Relaxed crystal structures

Ti2Pd (I4/mmm), relaxed in PBE:
{"group": "I4/mmm", "cell": {"a": 3.121, "c": 9.977}, "sites": [["Ti", "4e", 0, 0, 0.3356], ["Pd", "2a", 0, 0, 0]]}

Ti3Sn (Cmcm), relaxed in PBE:
{"group": "Cmcm", "cell": {"a": 6.224, "b": 9.765, "c": 4.764}, "sites": [["Sn", "4c", 0, 0.3269, 0.25], ["Ti", "4c", 0, 0.8694, 0.25], ["Ti", "8g", 0.2305, 0.5897, 0.25]]}

Ti6RhIr (Pm-3), relaxed in PBE:
{"group": "Pm-3", "cell": {"a": 5.019}, "sites": [["Ti", "6f", 0.2492, 0, 0.5], ["Ir", "1a", 0, 0, 0], ["Rh", "1b", 0.5, 0.5, 0.5]]}

Ti6OsIr (Pm-3), relaxed in PBE:
{"group": "Pm-3", "cell": {"a": 5.018}, "sites": [["Ti", "6f", 0.2506, 0, 0.5], ["Os", "1a", 0, 0, 0], ["Ir", "1b", 0.5, 0.5, 0.5]]}

Ti6CoIr (Pm-3), relaxed in PBE:
{"group": "Pm-3", "cell": {"a": 4.971}, "sites": [["Ti", "6f", 0.254, 0, 0.5], ["Ir", "1a", 0, 0, 0], ["Co", "1b", 0.5, 0.5, 0.5]]}

Zr3Ir (Pm-3n), relaxed in PBE:
{"group": "Pm-3n", "cell": {"a": 5.416}, "sites": [["Zr", "6c", 0.25, 0, 0.5], ["Ir", "2a", 0, 0, 0]]}
